Relaxed structures from a DFT study of interstitial H in amorphous In-Ga oxide (In:Ga = 3:1)

They can include metastable forms and reference structures, such as a clean host or a free molecule. Learned potentials proposed many of the starting structures, and made any amorphous part.

A periodic cell (Ga18HIn54O108, charge +1), relaxed in r2SCAN:
181
Lattice="13.2457 0 0 0 13.2457 0 0 0 13.2457" pbc="T T T"
O 8.129 6.895 -0.001
O 5.643 11.806 0.024
O 10.043 4.941 0.112
In 3.59 8.301 0.099
O 1.851 11.366 0.247
In 13.02 11.378 0.22
O 6.56 1.19 0.387
O 3.551 0.2 0.469
Ga 7.183 8.408 0.474
In 12.103 4.991 0.601
O 11.37 10.071 0.613
In 12.882 1.742 0.689
O 3.441 6.178 0.912
O 6.532 3.768 1.03
O 3.761 3.271 1.075
In 8.131 5.152 1.103
O 11.89 13.179 1.171
In 9.78 0.406 1.254
O 9.087 2.384 1.535
O 0.999 5.026 1.462
In 12.184 8.234 1.633
In 5.315 13.122 1.66
O 1.297 1.289 1.804
O 1.009 8.39 1.816
In 9.347 10.174 1.814
O 8.558 12.129 1.852
In 2.118 12.57 1.945
Ga 7.253 2.3 2.017
O 12.17 3.328 2.035
In 4.827 4.927 2.054
O 3.795 8.888 2.078
O 7.413 9.102 2.142
O 11.797 6.255 2.261
O 6.606 6.042 2.425
O 0.296 11.42 2.441
In 2.024 6.706 2.528
In 2.951 2.306 2.697
O 10.337 8.442 2.761
O 9.372 4.966 2.952
O 5.646 11.534 3.009
O 6.619 0.876 3.065
Ga 4.445 10.191 3.138
O 3.594 0.403 3.165
In 10.359 3.003 3.244
Ga 0.222 4.253 3.178
In 12.006 12.61 3.311
Ga 10.302 6.565 3.353
O 10.643 11.032 3.425
O 10.467 0.861 3.516
In 1.211 9.799 3.464
O 3.632 5.962 3.641
O 2.863 11.155 3.591
O 7.264 3.284 3.727
O 4.424 3.457 3.701
In 7.518 12.188 3.725
O 1.639 3.226 3.98
O 0.82 5.8 4.048
In 7.065 8.53 4.07
O 12.682 8.764 4.077
In 7.511 5.294 4.182
O 8.659 7.172 4.313
Ga 11.005 9.468 4.272
O 12.38 3.43 4.528
In 5.732 2.216 4.748
O 5.127 9.32 4.694
O 8.021 10.321 4.668
O 13.162 0.13 4.796
O 2.082 8.447 4.845
O 11.106 6.376 5.106
In 3.981 7.461 5.068
In 3.373 12.724 5.081
In 3.014 4.403 5.183
O 6.063 6.816 5.198
O 9.886 3 5.328
In 0.113 7.109 5.431
O 5.267 0.272 5.483
In 0.524 2.019 5.458
O 8.352 12.954 5.528
In 10.222 0.847 5.788
H 13.125 10.152 5.943
O 0.573 10.83 5.873
In 11.464 4.473 5.985
O 10.411 9.209 5.978
O 2.181 0.8 6.151
O 8.137 5.346 6.28
O 2.81 6.12 6.321
In 9.473 7.306 6.252
O 4.37 3.256 6.394
In 9.079 10.928 6.411
O 10.876 12.169 6.406
O 6.818 2.414 6.61
O 3.398 11.175 6.59
In 6.779 0.169 6.841
O 1.571 3.419 6.766
In 2.028 9.458 6.814
In 5.24 10.056 6.812
In 12.914 12.59 6.8
O 12.198 1.481 6.938
Ga 6.74 6.463 6.909
O 0.217 8.428 6.995
In 8.668 3.377 7.059
O 12.944 5.606 7.064
O 3.966 8.408 7.086
O 7.647 7.994 7.348
O 6.858 11.206 7.314
In 3.059 2.043 7.639
O 9.379 1.474 7.71
Ga 5.799 3.633 7.728
O 10.545 4.164 7.807
O 5.505 5.519 7.832
Ga 0.964 4.601 8.041
In 3.68 6.533 8.164
O 10.295 7.29 8.168
In 11.898 8.639 8.28
O 9.365 10.262 8.427
O 4.09 0.406 8.486
O 0.88 12.521 8.532
In 3.034 11.924 8.615
In 11.253 2.257 8.677
O 7.496 3.862 8.752
O 6.814 0.208 8.851
O 12.133 10.567 8.937
O 4.802 2.809 9.005
O 2.095 9.796 9.049
O 4.692 10.482 8.984
O 2.4 5.179 9.081
In 11.462 5.653 9.051
O 12.877 4.058 9.278
In 8.57 8.351 9.275
O 1.996 2.379 9.544
Ga 10.493 11.242 9.463
O 12.683 7.246 9.65
In 6.482 11.437 9.554
O 10.351 13.048 9.677
In 8.514 0.984 9.791
Ga 5.19 1.103 9.917
O 4.342 7.558 9.879
Ga 3.687 9.265 10.01
O 9.761 2.576 10.191
Ga 8.251 4.736 10.157
O 7.652 6.57 10.184
In 0.56 10.889 10.202
In 1.079 0.636 10.277
O 12.4 1.517 10.273
In 3.536 3.857 10.355
O 7.369 9.711 10.394
O 10.047 5.235 10.521
O 2.283 12.169 10.664
O 5.13 12.656 10.849
O 10.046 8.351 10.854
O 6.816 1.506 11.006
Ga 11.319 0.265 11.214
In 0.282 3.454 11.162
In 5.83 6.74 11.16
O 7.855 12.285 11.225
O 10.288 10.902 11.312
O 4.332 2.102 11.445
O 5.149 4.815 11.369
In 0.175 7.459 11.541
Ga 8.46 10.594 11.626
O 12.749 12.369 11.552
O 13.027 9.581 11.662
O 3.569 9.735 11.763
O 7.962 4.054 11.881
O 2.233 4 12.005
In 9.789 6.658 12.035
Ga 11.147 9.369 12.042
O 0.993 1.595 12.226
In 9.887 3.108 12.201
O 0.061 5.433 12.162
Ga 6.487 13.135 12.2
In 6.117 3.067 12.29
O 2.068 7.227 12.297
In 3.665 11.781 12.298
O 10.13 0.935 12.471
O 11.989 3.128 12.616
O 5.639 7.979 12.818
In 2.889 2.034 12.922
O 11.617 7.585 12.866
Ga 1.984 5.486 13.069
O 8.522 9.642 13.151

A periodic cell (Ga18HIn54O108, charge +1), relaxed in HSE06:
181
Lattice="13.2457 0 0 0 13.2457 0 0 0 13.2457" pbc="T T T"
O 8.182 6.89 0.038
O 5.603 11.816 0.018
O 10.048 4.913 0.095
In 3.614 8.29 0.099
O 1.819 11.398 0.245
In 12.999 11.406 0.242
O 6.547 1.179 0.371
O 3.534 0.209 0.467
Ga 7.199 8.385 0.48
In 12.098 4.969 0.621
O 11.385 10.065 0.588
In 12.891 1.746 0.692
O 3.439 6.172 0.93
O 6.545 3.753 1.004
O 3.732 3.272 1.095
In 8.137 5.135 1.103
O 11.894 13.198 1.192
In 9.789 0.408 1.258
O 1.002 5.013 1.484
O 9.081 2.355 1.584
In 12.17 8.227 1.6
In 5.3 13.128 1.646
O 1.285 1.289 1.817
O 0.977 8.364 1.847
In 9.344 10.174 1.811
O 8.584 12.133 1.868
In 2.108 12.577 1.944
Ga 7.244 2.299 2.021
O 3.777 8.931 2.048
O 12.169 3.324 2.052
In 4.819 4.913 2.065
O 11.773 6.266 2.235
O 7.434 9.072 2.151
O 6.601 5.997 2.416
In 2.01 6.686 2.535
O 0.3 11.425 2.455
In 2.936 2.301 2.707
O 10.359 8.45 2.752
O 9.375 4.965 2.944
O 5.644 11.541 2.988
O 6.597 0.879 3.053
Ga 4.439 10.204 3.135
O 3.573 0.401 3.159
Ga 0.229 4.243 3.199
In 10.362 2.992 3.254
In 12.016 12.617 3.327
Ga 10.3 6.569 3.352
In 1.219 9.787 3.447
O 10.667 11.033 3.393
O 10.489 0.862 3.545
O 3.625 5.969 3.644
O 2.856 11.16 3.593
O 7.236 3.295 3.722
O 4.411 3.449 3.707
In 7.505 12.201 3.713
O 1.647 3.23 3.998
O 0.793 5.814 4.048
In 7.081 8.552 4.089
O 12.699 8.795 4.136
In 7.525 5.3 4.168
O 8.668 7.178 4.315
Ga 11.016 9.479 4.256
O 12.394 3.422 4.548
O 5.124 9.328 4.684
O 8.005 10.349 4.662
O 13.163 0.128 4.817
In 5.732 2.229 4.755
O 2.094 8.466 4.847
O 11.107 6.37 5.103
In 3.985 7.469 5.062
In 3.365 12.737 5.077
In 3.03 4.397 5.191
O 6.078 6.85 5.194
O 9.894 3.002 5.326
In 0.102 7.117 5.433
O 5.251 0.294 5.484
In 0.529 2.016 5.476
O 8.334 12.957 5.522
In 10.209 0.848 5.787
O 10.37 9.229 5.933
H 13.108 10.162 5.942
O 0.556 10.834 5.944
In 11.473 4.475 5.983
O 2.198 0.82 6.142
O 8.14 5.328 6.249
O 2.858 6.115 6.309
In 9.502 7.325 6.25
O 4.378 3.257 6.398
In 9.077 10.935 6.395
O 10.86 12.183 6.406
O 6.822 2.414 6.613
O 3.375 11.195 6.594
In 6.763 0.159 6.829
O 1.578 3.416 6.777
In 2.021 9.465 6.811
In 5.195 10.081 6.802
In 12.892 12.593 6.811
O 12.202 1.473 6.947
Ga 6.765 6.452 6.887
O 0.254 8.387 7.023
In 8.675 3.377 7.05
O 12.95 5.59 7.066
O 3.953 8.423 7.082
O 6.812 11.204 7.298
O 7.703 7.947 7.359
In 3.071 2.047 7.635
O 9.386 1.482 7.702
Ga 5.808 3.635 7.729
O 10.564 4.146 7.799
O 5.519 5.526 7.812
Ga 0.972 4.594 8.053
In 3.699 6.535 8.15
O 10.355 7.304 8.154
In 11.986 8.593 8.352
O 9.322 10.29 8.41
O 4.067 0.409 8.499
O 0.859 12.533 8.544
In 3.014 11.931 8.623
In 11.256 2.24 8.67
O 7.513 3.892 8.732
O 6.821 0.191 8.834
O 4.812 2.807 9.003
In 11.457 5.629 9.046
O 4.671 10.497 8.989
O 12.116 10.538 8.952
O 2.43 5.175 9.061
O 2.082 9.823 9.055
O 12.894 4.064 9.304
In 8.586 8.359 9.271
O 2.016 2.381 9.538
Ga 10.474 11.227 9.451
In 6.47 11.433 9.543
O 12.707 7.177 9.686
O 10.332 13.03 9.688
In 8.509 0.975 9.771
Ga 5.185 1.1 9.914
O 4.322 7.571 9.869
Ga 3.67 9.281 10.012
O 9.785 2.531 10.185
Ga 8.226 4.77 10.152
O 7.635 6.59 10.193
In 0.54 10.918 10.208
In 1.086 0.66 10.269
O 12.405 1.503 10.264
In 3.545 3.857 10.349
O 7.37 9.714 10.371
O 10.031 5.24 10.506
O 2.263 12.187 10.668
O 5.12 12.658 10.843
O 10.041 8.328 10.85
O 6.816 1.497 10.982
In 5.803 6.745 11.134
Ga 11.311 0.272 11.207
In 0.294 3.469 11.183
O 7.831 12.271 11.229
O 5.168 4.813 11.338
O 10.264 10.871 11.292
O 4.345 2.118 11.449
In 0.189 7.445 11.565
O 13.023 9.553 11.609
Ga 8.443 10.584 11.621
O 12.718 12.357 11.572
O 3.576 9.734 11.772
O 7.975 4.035 11.853
O 2.246 4.015 11.996
In 9.803 6.646 12.037
Ga 11.159 9.366 12.014
O 1.007 1.617 12.226
In 9.908 3.111 12.162
O 0.071 5.43 12.21
Ga 6.468 13.127 12.192
In 6.14 3.06 12.266
O 2.069 7.226 12.33
In 3.643 11.784 12.299
O 10.15 0.951 12.488
O 12.002 3.122 12.622
O 11.618 7.587 12.848
O 5.657 7.945 12.819
In 2.906 2.045 12.917
Ga 1.987 5.479 13.089
O 8.499 9.654 13.159

A periodic cell (Ga18In54O108), relaxed in r2SCAN:
180
Lattice="13.2457 0 0 0 13.2457 0 0 0 13.2457" pbc="T T T"
O 8.141 6.887 0.008
O 5.652 11.793 0.011
O 10.048 4.929 0.109
In 3.605 8.296 0.083
O 1.858 11.377 0.212
In 13.034 11.355 0.2
O 6.575 1.175 0.38
O 3.575 0.192 0.456
Ga 7.186 8.4 0.468
In 12.112 4.999 0.589
O 11.375 10.066 0.622
In 12.885 1.738 0.661
O 3.44 6.185 0.908
O 6.529 3.759 1.022
O 3.757 3.266 1.069
In 8.134 5.139 1.104
O 11.875 13.186 1.13
In 9.763 0.414 1.227
O 9.082 2.393 1.525
O 0.993 5.075 1.455
O 1.333 1.292 1.73
In 12.229 8.239 1.679
In 5.325 13.101 1.656
In 9.368 10.152 1.822
O 1.036 8.486 1.87
O 8.584 12.113 1.851
In 2.132 12.551 1.923
Ga 7.252 2.296 2.018
O 12.188 3.322 2.01
In 4.814 4.931 2.047
O 3.935 8.816 2.051
O 7.43 9.085 2.138
O 11.8 6.244 2.262
O 6.605 6.026 2.418
O 0.293 11.453 2.416
In 2.043 6.802 2.554
In 2.954 2.292 2.694
O 10.344 8.435 2.776
O 9.373 4.96 2.951
O 5.673 11.512 2.998
O 6.625 0.865 3.058
Ga 4.46 10.165 3.114
O 3.592 0.391 3.159
In 10.377 3 3.236
Ga 0.232 4.272 3.156
In 11.98 12.616 3.26
Ga 10.307 6.562 3.354
O 10.664 11.007 3.44
O 10.442 0.858 3.486
O 2.896 11.137 3.529
O 3.638 5.962 3.633
O 7.252 3.276 3.726
O 4.419 3.451 3.694
In 1.105 9.935 3.684
In 7.539 12.177 3.72
O 1.628 3.213 3.96
O 0.848 5.796 4.041
In 7.065 8.525 4.064
O 12.658 8.684 4.064
In 7.505 5.286 4.179
O 8.649 7.162 4.311
Ga 11.027 9.455 4.314
O 12.372 3.45 4.5
O 13.108 0.178 4.736
In 5.719 2.205 4.746
O 5.141 9.311 4.69
O 8.044 10.307 4.665
O 2.089 8.402 4.796
O 11.089 6.362 5.109
In 3.982 7.458 5.072
In 3.341 12.68 5.071
In 3.001 4.401 5.158
O 6.059 6.8 5.199
O 9.89 2.985 5.32
In 0.169 7.101 5.438
O 5.244 0.271 5.479
In 0.502 2.022 5.456
O 8.367 12.947 5.526
O 0.815 10.907 5.679
In 10.273 0.829 5.79
In 11.46 4.467 5.978
O 10.42 9.183 6.015
O 2.175 0.805 6.114
O 8.124 5.333 6.281
O 2.8 6.104 6.311
In 9.459 7.28 6.25
O 4.365 3.26 6.384
In 9.093 10.926 6.413
O 10.903 12.139 6.385
O 6.811 2.406 6.606
O 3.492 11.188 6.598
In 13.001 12.434 6.658
In 6.772 0.15 6.821
O 1.567 3.416 6.751
In 1.983 9.532 6.752
In 5.264 10.025 6.819
O 12.191 1.473 6.911
Ga 6.729 6.452 6.912
In 8.668 3.357 7.045
O 0.303 8.348 7.047
O 12.939 5.591 7.059
O 3.942 8.412 7.075
O 7.633 7.986 7.349
O 6.879 11.193 7.31
In 3.057 2.033 7.612
O 9.383 1.459 7.699
Ga 5.793 3.632 7.721
O 10.537 4.165 7.802
O 5.487 5.518 7.838
Ga 0.964 4.591 8.033
In 3.654 6.546 8.151
O 10.286 7.288 8.165
In 11.9 8.649 8.182
O 9.367 10.259 8.431
O 4.079 0.41 8.487
O 0.887 12.492 8.486
In 11.26 2.245 8.65
In 3.045 11.91 8.6
O 7.496 3.858 8.738
O 6.813 0.204 8.835
O 12.135 10.545 8.928
O 4.801 2.807 9
In 11.466 5.66 9.042
O 2.107 9.808 9.042
O 4.714 10.469 8.99
O 2.392 5.179 9.078
O 12.874 4.055 9.269
In 8.582 8.343 9.273
O 1.991 2.382 9.517
Ga 10.507 11.231 9.462
In 6.498 11.431 9.546
O 12.641 7.281 9.645
O 10.342 13.035 9.672
In 8.516 0.98 9.773
Ga 5.186 1.101 9.909
O 4.332 7.55 9.872
Ga 3.687 9.263 9.998
Ga 8.259 4.729 10.143
In 1.07 0.628 10.228
O 9.759 2.58 10.166
O 7.652 6.559 10.162
In 0.564 10.881 10.179
O 12.394 1.509 10.253
In 3.529 3.851 10.349
O 7.376 9.701 10.389
O 10.052 5.234 10.52
O 2.284 12.178 10.645
O 5.136 12.653 10.839
O 10.023 8.352 10.886
O 6.816 1.5 10.994
In 0.288 3.454 11.148
In 5.83 6.729 11.135
Ga 11.318 0.257 11.201
O 7.858 12.272 11.216
O 10.297 10.895 11.313
O 4.326 2.097 11.442
O 5.149 4.806 11.358
In 0.168 7.46 11.525
O 12.749 12.363 11.533
Ga 8.47 10.579 11.62
O 13.033 9.59 11.669
O 3.577 9.732 11.753
O 7.962 4.048 11.867
O 2.233 4.004 12.007
In 9.805 6.651 12.047
O 0.053 5.431 12.136
Ga 11.152 9.36 12.055
O 0.993 1.593 12.186
In 9.893 3.112 12.175
Ga 6.491 13.126 12.191
In 6.116 3.058 12.283
O 2.057 7.232 12.299
In 3.669 11.782 12.277
O 10.114 0.939 12.443
O 11.989 3.126 12.596
O 5.656 7.97 12.789
In 2.877 2.021 12.923
O 11.633 7.583 12.884
Ga 1.985 5.493 13.078
O 8.521 9.643 13.154

A periodic cell (Ga18HIn54O108, charge -1), relaxed in r2SCAN:
181
Lattice="13.2457 0 0 0 13.2457 0 0 0 13.2457" pbc="T T T"
O 5.591 11.864 0.003
O 9.989 4.99 0.085
In 3.566 8.286 0.091
O 1.896 11.351 0.33
In 13.078 11.352 0.256
O 6.499 1.227 0.355
Ga 7.132 8.489 0.35
O 3.493 0.269 0.521
In 12.016 5.005 0.654
O 11.432 10.076 0.71
In 12.832 1.728 0.756
O 3.405 6.186 0.92
O 6.444 3.814 0.994
O 11.848 13.127 1.02
In 9.686 0.412 1.141
O 3.636 3.313 1.077
In 8.075 5.203 1.067
O 9.016 2.463 1.335
O 0.97 5.052 1.517
In 12.214 8.267 1.744
In 9.289 10.173 1.75
In 5.288 13.162 1.651
O 8.477 12.127 1.771
Ga 7.219 2.339 1.938
O 1.068 8.476 1.855
O 1.155 1.221 1.995
In 4.781 4.951 2.035
O 3.96 8.838 2.033
O 7.326 9.137 2.046
In 2.117 12.565 2.013
O 12.132 3.353 2.08
O 11.753 6.27 2.296
O 6.566 6.055 2.433
O 0.277 11.522 2.53
In 1.967 6.767 2.577
In 2.867 2.303 2.68
O 10.213 8.44 2.718
O 9.316 4.954 2.912
O 6.642 0.897 3.021
O 5.596 11.595 3.001
Ga 4.449 10.196 3.087
O 3.589 0.442 3.219
O 10.351 0.889 3.181
In 10.262 2.998 3.221
Ga 0.175 4.303 3.221
In 11.864 12.63 3.171
Ga 10.241 6.564 3.368
O 10.475 11.093 3.45
O 3.595 5.942 3.625
O 2.87 11.139 3.591
O 7.269 3.279 3.675
O 4.42 3.425 3.652
In 1.079 9.911 3.717
In 7.528 12.219 3.673
In 7.005 8.473 3.94
O 12.556 8.854 3.869
O 1.603 3.228 4.013
O 0.74 5.852 4.085
In 7.48 5.288 4.189
Ga 10.909 9.485 4.216
O 8.58 7.161 4.303
O 12.356 3.439 4.555
O 5.108 9.307 4.636
O 7.795 10.336 4.598
In 5.74 2.199 4.703
O 12.513 0.259 4.934
O 2.074 8.4 4.855
In 4.012 7.454 5.029
In 3.055 4.337 5.142
O 10.897 6.244 5.122
In 3.455 12.683 5.096
O 6.033 6.785 5.182
O 9.888 2.872 5.339
O 5.363 0.255 5.474
In 0.416 2.03 5.48
O 8.533 12.898 5.521
O 10.164 9.238 5.836
O 0.761 10.774 5.796
In 0.702 6.889 5.851
In 10.443 0.804 5.97
In 11.419 4.455 6.013
O 1.98 0.632 6.086
O 2.76 6.055 6.221
O 4.323 3.15 6.35
O 8.04 5.319 6.295
In 9.444 7.286 6.268
H 12.438 8.175 6.327
In 8.852 10.819 6.334
O 6.793 2.457 6.583
O 3.539 11.22 6.639
In 13.202 12.46 6.696
In 6.935 0.244 6.812
O 1.551 3.337 6.783
In 2.129 9.566 6.814
In 5.323 10.024 6.773
Ga 6.647 6.468 6.939
O 11.035 12.113 6.864
O 4.077 8.39 7.012
O 12.215 1.629 7.085
In 8.646 3.36 7.074
O 12.953 5.456 7.179
O 6.861 11.26 7.268
O 7.615 7.987 7.351
In 2.992 1.971 7.609
O 9.331 1.439 7.746
Ga 5.735 3.694 7.708
O 1.317 7.858 7.681
O 10.485 4.16 7.834
O 5.309 5.555 7.772
In 12.365 8.429 8.111
Ga 0.899 4.346 8.186
In 3.327 6.699 8.151
O 10.36 7.365 8.165
O 9.3 10.361 8.347
O 4.097 0.417 8.424
Ga 10.744 11.443 8.6
O 0.904 12.507 8.572
O 7.43 3.941 8.727
In 3.11 11.931 8.729
O 6.824 0.235 8.827
In 11.219 2.251 8.828
O 12.232 10.359 8.89
O 4.761 2.812 8.969
O 4.785 10.448 8.995
O 2.335 5.117 9.065
In 11.399 5.653 9.053
O 2.194 9.963 9.125
In 8.693 8.41 9.233
O 12.755 3.983 9.401
O 1.905 2.368 9.496
In 6.548 11.448 9.523
O 10.361 12.947 9.602
O 12.637 7.178 9.741
In 8.544 0.908 9.869
Ga 5.211 1.119 9.86
O 4.235 7.559 9.865
Ga 8.248 4.752 10.15
O 7.656 6.612 10.134
Ga 3.738 9.303 10.055
O 9.625 2.658 10.207
In 0.571 10.885 10.214
In 0.948 0.64 10.322
In 3.496 3.871 10.316
O 7.477 9.761 10.348
O 12.262 1.415 10.43
O 10.009 5.324 10.538
O 2.294 12.283 10.725
O 5.124 12.671 10.796
O 6.796 1.524 10.992
In 5.803 6.744 11.04
O 9.989 8.55 10.971
O 7.859 12.32 11.187
In 0.172 3.431 11.288
O 5.103 4.832 11.328
Ga 11.167 13.064 11.284
O 4.308 2.118 11.4
Ga 8.647 10.645 11.519
In 0.129 7.449 11.619
O 10.431 11.153 11.594
O 12.868 12.331 11.564
O 13.082 9.587 11.713
O 3.554 9.771 11.797
O 7.912 4.104 11.884
O 2.191 4.016 11.979
In 9.79 6.757 12.05
Ga 11.202 9.487 12.092
In 6.085 3.106 12.238
O 0.008 5.406 12.241
Ga 6.465 13.149 12.163
O 0.956 1.63 12.315
In 9.793 3.06 12.266
O 2.039 7.201 12.301
In 3.634 11.825 12.321
O 9.977 0.832 12.35
O 11.875 3.099 12.712
O 5.603 7.979 12.706
In 2.887 2.071 12.873
O 11.611 7.628 12.906
Ga 1.952 5.47 13.111
O 8.454 9.741 13.089
O 8.107 6.96 13.233

A periodic cell (Ga18HIn54O108, charge -1), relaxed in HSE06:
181
Lattice="13.2457 0 0 0 13.2457 0 0 0 13.2457" pbc="T T T"
O 8.133 6.943 0.009
O 5.544 11.876 0.001
O 9.989 4.966 0.081
In 3.596 8.277 0.086
O 6.47 1.225 0.347
O 1.853 11.383 0.33
In 13.046 11.377 0.268
Ga 7.145 8.463 0.352
O 3.478 0.273 0.515
In 12.83 1.731 0.723
In 12.005 5.004 0.652
O 11.457 10.056 0.719
O 3.425 6.185 0.932
O 6.45 3.805 0.975
O 11.877 13.132 1.045
O 3.616 3.311 1.087
In 8.08 5.185 1.071
In 9.713 0.406 1.161
O 9.01 2.437 1.353
O 0.985 5.075 1.532
In 5.27 13.166 1.647
In 12.216 8.253 1.76
In 9.292 10.154 1.753
O 8.515 12.118 1.79
O 1.167 1.242 1.94
Ga 7.214 2.332 1.938
O 1.066 8.457 1.89
O 12.148 3.355 2.036
In 4.784 4.933 2.043
O 3.97 8.872 2.003
In 2.099 12.575 2.011
O 7.341 9.098 2.052
O 11.754 6.256 2.302
O 6.57 6.015 2.435
In 1.979 6.76 2.592
O 0.289 11.544 2.576
In 2.85 2.305 2.683
O 10.22 8.427 2.723
O 9.322 4.934 2.904
O 6.634 0.887 3.014
O 5.601 11.605 2.989
Ga 4.456 10.203 3.086
O 3.557 0.441 3.213
O 10.399 0.901 3.168
In 10.306 3 3.227
Ga 0.17 4.329 3.207
In 11.88 12.64 3.208
Ga 10.258 6.531 3.401
O 10.502 11.095 3.439
O 3.608 5.944 3.631
O 2.875 11.139 3.588
O 7.222 3.282 3.664
O 4.399 3.409 3.656
In 1.092 9.887 3.704
In 7.531 12.221 3.66
In 7.019 8.457 3.947
O 12.556 8.865 3.863
O 1.596 3.239 4.012
O 0.752 5.858 4.097
In 7.501 5.276 4.179
Ga 10.911 9.488 4.203
O 8.598 7.144 4.317
O 12.328 3.454 4.492
O 5.109 9.312 4.633
O 7.785 10.332 4.562
In 5.736 2.207 4.713
O 2.085 8.387 4.862
O 12.525 0.294 4.983
In 4.021 7.454 5.031
In 3.063 4.334 5.14
In 3.443 12.683 5.083
O 10.88 6.143 5.155
O 6.046 6.821 5.176
O 9.851 2.851 5.326
O 5.334 0.27 5.48
In 0.418 2.065 5.465
O 8.532 12.86 5.551
O 10.147 9.235 5.809
O 0.775 10.726 5.782
In 0.718 6.845 5.882
In 10.463 0.847 6.017
O 1.963 0.625 6.073
In 11.45 4.336 6.074
O 2.785 6.048 6.219
O 4.337 3.157 6.346
O 7.995 5.271 6.263
In 9.497 7.265 6.274
H 12.452 8.148 6.349
In 8.773 10.758 6.321
O 6.792 2.428 6.597
O 3.505 11.228 6.64
In 0.042 12.415 6.654
In 6.914 0.22 6.8
O 1.581 3.328 6.773
In 2.132 9.537 6.806
In 5.268 10.044 6.764
Ga 6.667 6.461 6.919
O 11.166 12.246 6.931
O 12.118 2.022 6.987
O 4.073 8.393 7.012
In 8.632 3.362 7.068
O 12.973 5.406 7.193
O 6.824 11.23 7.257
O 7.686 7.934 7.356
In 3.01 1.973 7.594
Ga 5.743 3.697 7.715
O 1.334 7.843 7.684
O 9.358 1.471 7.774
O 5.322 5.562 7.758
O 10.421 4.231 7.864
In 3.337 6.684 8.148
In 12.392 8.429 8.135
Ga 0.911 4.289 8.208
O 10.397 7.392 8.173
O 9.337 10.353 8.28
O 4.07 0.42 8.437
O 0.917 12.528 8.55
Ga 10.755 11.457 8.568
O 7.43 3.951 8.725
In 3.09 11.935 8.736
O 6.825 0.205 8.811
In 11.193 2.329 8.847
O 12.239 10.362 8.884
O 4.751 2.811 8.962
O 4.763 10.462 9.004
O 2.35 5.101 9.056
In 11.404 5.675 9.06
O 2.175 9.976 9.132
In 8.723 8.415 9.233
O 12.749 3.99 9.435
O 1.881 2.389 9.457
In 6.523 11.451 9.538
O 10.262 12.874 9.638
O 12.665 7.168 9.752
In 8.526 0.906 9.854
Ga 5.193 1.121 9.861
O 4.221 7.568 9.859
Ga 8.246 4.769 10.149
O 7.644 6.622 10.137
Ga 3.714 9.311 10.056
O 9.612 2.635 10.234
In 0.554 10.901 10.221
In 0.934 0.663 10.296
O 12.226 1.337 10.345
In 3.501 3.874 10.316
O 7.526 9.798 10.311
O 10.003 5.347 10.533
O 2.267 12.3 10.722
O 5.103 12.678 10.795
O 6.774 1.522 10.97
In 5.79 6.741 11.015
O 9.996 8.529 10.982
O 7.824 12.324 11.215
In 0.198 3.485 11.308
O 5.113 4.829 11.303
Ga 11.15 13.061 11.263
O 4.295 2.135 11.402
Ga 8.639 10.669 11.541
In 0.134 7.455 11.635
O 10.42 11.143 11.646
O 12.848 12.325 11.569
O 13.069 9.575 11.687
O 3.557 9.774 11.803
O 7.917 4.091 11.872
O 2.204 4.042 11.982
In 9.799 6.748 12.062
Ga 11.203 9.48 12.097
In 6.093 3.108 12.22
Ga 6.43 13.152 12.166
O 0.956 1.667 12.269
In 9.792 3.044 12.274
O 0.017 5.42 12.274
O 2.035 7.213 12.337
In 3.598 11.827 12.325
O 10.015 0.833 12.386
O 11.883 3.096 12.674
O 5.622 7.962 12.689
In 2.883 2.075 12.877
O 11.617 7.618 12.916
Ga 1.966 5.482 13.133
O 8.439 9.739 13.098
